Relaxed crystal structures

Co3B2 (P63/mmc), relaxed in r2SCAN:
{"group": "P6_3/mmc", "cell": {"a": 3.21, "c": 9.697}, "sites": [["Co", "2b", 0, 0, 0.25], ["Co", "4f", "1/3", "2/3", 0.0772], ["B", "4f", "1/3", "2/3", 0.6483]]}

Co3B2 (Cmmm), relaxed in r2SCAN:
{"group": "Cmmm", "cell": {"a": 3.052, "b": 10.45, "c": 2.672}, "sites": [["Co", "2a", 0, 0, 0], ["Co", "4j", 0, 0.3526, 0.5], ["B", "4i", 0, 0.1995, 0]]}

Co3B2 (Pnma), relaxed in r2SCAN:
{"group": "Pnma", "cell": {"a": 5.576, "b": 2.694, "c": 11.387}, "sites": [["Co", "4c", 0.0091, 0.25, 0.4018], ["Co", "4c", 0.1874, 0.25, 0.7764], ["Co", "4c", 0.8718, 0.25, 0.9288], ["B", "4c", 0.0912, 0.25, 0.2058], ["B", "4c", 0.2356, 0.25, 0.9495]]}

Co3B2 (Cmc21), relaxed in r2SCAN:
{"group": "Cmc2_1", "cell": {"a": 2.913, "b": 14.603, "c": 3.955}, "sites": [["Co", "4a", 0, 0.224, 0.125], ["Co", "4a", 0, 0.5927, 0.872], ["Co", "4a", 0, 0.0482, 0.3722], ["B", "4a", 0, 0.1737, 0.6262], ["B", "4a", 0, 0.6493, 0.3749]]}

Co3B2 (Pmn21), relaxed in r2SCAN:
{"group": "Pmn2_1", "cell": {"a": 3.011, "b": 56.714, "c": 3.882}, "sites": [["Co", "2a", 0, 0.9934, 0.1259], ["Co", "2a", 0, 0.0388, 0.3719], ["Co", "2a", 0, 0.0841, 0.1259], ["Co", "2a", 0, 0.1295, 0.3719], ["Co", "2a", 0, 0.1749, 0.126], ["Co", "2a", 0, 0.2202, 0.3719], ["Co", "2a", 0, 0.2656, 0.1256], ["Co", "2a", 0, 0.3111, 0.3717], ["Co", "2a", 0, 0.3601, 0.1293], ["Co", "2a", 0, 0.4001, 0.6309], ["Co", "2a", 0, 0.432, 0.1339], ["Co", "2a", 0, 0.4662, 0.6368], ["Co", "2a", 0, 0.5002, 0.1368], ["Co", "2a", 0, 0.5337, 0.6364], ["Co", "2a", 0, 0.5671, 0.1341], ["Co", "2a", 0, 0.603, 0.6314], ["Co", "2a", 0, 0.6319, 0.1355], ["Co", "2a", 0, 0.6756, 0.3748], ["Co", "2a", 0, 0.7212, 0.125], ["Co", "2a", 0, 0.7666, 0.3721], ["Co", "2a", 0, 0.812, 0.1258], ["Co", "2a", 0, 0.8573, 0.3721], ["Co", "2a", 0, 0.9027, 0.1259], ["Co", "2a", 0, 0.9481, 0.372], ["B", "2a", 0, 0.9802, 0.624], ["B", "2a", 0, 0.0256, 0.8739], ["B", "2a", 0, 0.071, 0.624], ["B", "2a", 0, 0.1163, 0.8739], ["B", "2a", 0, 0.1617, 0.6241], ["B", "2a", 0, 0.207, 0.8738], ["B", "2a", 0, 0.2524, 0.6236], ["B", "2a", 0, 0.2978, 0.8743], ["B", "2a", 0, 0.343, 0.6226], ["B", "2a", 0, 0.9349, 0.8739], ["B", "2a", 0, 0.8895, 0.624], ["B", "2a", 0, 0.8442, 0.874], ["B", "2a", 0, 0.7988, 0.6239], ["B", "2a", 0, 0.7535, 0.8739], ["B", "2a", 0, 0.7081, 0.6231], ["B", "2a", 0, 0.6629, 0.8691]]}

Co3B2 (P21/c), relaxed in r2SCAN:
{"group": "P2_1/c", "cell": {"a": 33.5, "b": 3.929, "c": 5.038, "beta": 88.35}, "sites": [["Co", "4e", 0.0228, 0.1292, 0.1717], ["Co", "4e", 0.0683, 0.6292, 0.3108], ["Co", "4e", 0.1138, 0.1291, 0.1544], ["Co", "4e", 0.1593, 0.6291, 0.2932], ["Co", "4e", 0.2048, 0.1289, 0.1368], ["Co", "4e", 0.2504, 0.6291, 0.2756], ["Co", "4e", 0.2961, 0.1297, 0.1208], ["Co", "4e", 0.3417, 0.6432, 0.2566], ["Co", "4e", 0.3854, 0.1911, 0.107], ["Co", "4e", 0.4135, 0.7766, 0.4182], ["Co", "4e", 0.4506, 0.2658, 0.2671], ["Co", "4e", 0.4817, 0.7554, 0.0798], ["B", "4e", 0.0228, 0.625, 0.0284], ["B", "4e", 0.0683, 0.125, 0.4542], ["B", "4e", 0.1138, 0.6249, 0.011], ["B", "4e", 0.1593, 0.1249, 0.4366], ["B", "4e", 0.2048, 0.6248, -0.0064], ["B", "4e", 0.2503, 0.1249, 0.4192], ["B", "4e", 0.2959, 0.6253, -0.0223], ["B", "4e", 0.3409, 0.1234, 0.3939]]}

Co3B2 (C2/m), relaxed in r2SCAN:
{"group": "C2/m", "cell": {"a": 9.4, "b": 2.787, "c": 6.669, "beta": 108.26}, "sites": [["Co", "4i", 0.1336, 0, 0.9987], ["Co", "4i", 0.4052, 0, 0.3346], ["Co", "4i", 0.144, 0, 0.3829], ["B", "4i", 0.5384, 0, 0.1438], ["B", "4i", 0.7446, 0, 0.2332]]}

Co3B2 (Pnnm), relaxed in r2SCAN:
{"group": "Pnnm", "cell": {"a": 9.044, "b": 6.738, "c": 2.731}, "sites": [["Co", "4g", 0.1407, 0.1848, 0], ["Co", "4g", 0.4032, 0.3768, 0], ["Co", "4g", 0.1354, 0.5618, 0], ["B", "4g", 0.2571, 0.8698, 0], ["B", "4g", 0.4636, 0.8698, 0]]}

Co3B2 (Pmmn), relaxed in r2SCAN:
{"group": "Pmmn", "origin": 1, "cell": {"a": 3.001, "b": 2.831, "c": 78.291}, "sites": [["Co", "2a", 0, 0, 0.0102], ["Co", "2b", 0, 0.5, 0.9645], ["Co", "2b", 0, 0.5, 0.0558], ["Co", "2a", 0, 0, 0.9189], ["Co", "2a", 0, 0, 0.1014], ["Co", "2b", 0, 0.5, 0.8733], ["Co", "2b", 0, 0.5, 0.147], ["Co", "2a", 0, 0, 0.8276], ["Co", "2a", 0, 0, 0.1927], ["Co", "2b", 0, 0.5, 0.782], ["Co", "2b", 0, 0.5, 0.2383], ["Co", "2a", 0, 0, 0.7364], ["Co", "2a", 0, 0, 0.2839], ["Co", "2b", 0, 0.5, 0.6908], ["Co", "2b", 0, 0.5, 0.3297], ["Co", "2a", 0, 0, 0.6445], ["Co", "2a", 0, 0, 0.3752], ["Co", "2a", 0, 0, 0.6095], ["Co", "2a", 0, 0, 0.4081], ["Co", "2a", 0, 0, 0.575], ["Co", "2a", 0, 0, 0.4419], ["Co", "2a", 0, 0, 0.5418], ["Co", "2a", 0, 0, 0.4747], ["Co", "2a", 0, 0, 0.5085], ["B", "2a", 0, 0, 0.9839], ["B", "2b", 0, 0.5, 0.0295], ["B", "2b", 0, 0.5, 0.9383], ["B", "2a", 0, 0, 0.0751], ["B", "2a", 0, 0, 0.8926], ["B", "2b", 0, 0.5, 0.1208], ["B", "2b", 0, 0.5, 0.847], ["B", "2a", 0, 0, 0.1664], ["B", "2a", 0, 0, 0.8014], ["B", "2b", 0, 0.5, 0.212], ["B", "2b", 0, 0.5, 0.7557], ["B", "2a", 0, 0, 0.2577], ["B", "2a", 0, 0, 0.7101], ["B", "2b", 0, 0.5, 0.3033], ["B", "2b", 0, 0.5, 0.6646], ["B", "2a", 0, 0, 0.3487]]}

Co3B2 (Pnnm), relaxed in PBEsol:
{"group": "Pnnm", "cell": {"a": 8.736, "b": 6.494, "c": 2.876}, "sites": [["Co", "4g", 0.1395, 0.1868, 0], ["Co", "4g", 0.3988, 0.3818, 0], ["Co", "4g", 0.1339, 0.5666, 0], ["B", "4g", 0.2549, 0.8709, 0], ["B", "4g", 0.4632, 0.8689, 0]]}

Co3B2 (P-1), relaxed in r2SCAN:
{"group": "P-1", "cell": {"a": 3.991, "b": 4.093, "c": 20.919, "alpha": 90.23, "beta": 90.88, "gamma": 105.19}, "sites": [["Co", "2i", 0.0355, 0.056, 0.1526], ["Co", "2i", 0.0447, 0.079, 0.2931], ["Co", "2i", 0.1227, 0.5112, 0.9421], ["Co", "2i", 0.1758, 0.6367, 0.3716], ["Co", "2i", 0.1795, 0.603, 0.2413], ["Co", "2i", 0.2253, 0.9555, 0.6036], ["Co", "2i", 0.2325, 0.9249, 0.4734], ["Co", "2i", 0.2854, 0.0843, 0.0368], ["Co", "2i", 0.3582, 0.5114, 0.682], ["Co", "2i", 0.3644, 0.4819, 0.5515], ["Co", "2i", 0.4178, 0.807, 0.7811], ["Co", "2i", 0.4474, 0.6566, 0.132], ["B", "2i", 0.0891, 0.4695, 0.8426], ["B", "2i", 0.1018, 0.3893, 0.4616], ["B", "2i", 0.2442, 0.0401, 0.9364], ["B", "2i", 0.2795, 0.264, 0.7744], ["B", "2i", 0.3085, 0.1732, 0.3834], ["B", "2i", 0.4075, 0.6108, 0.0308], ["B", "2i", 0.4339, 0.8174, 0.8775], ["B", "2i", 0.4909, 0.0516, 0.6928]]}
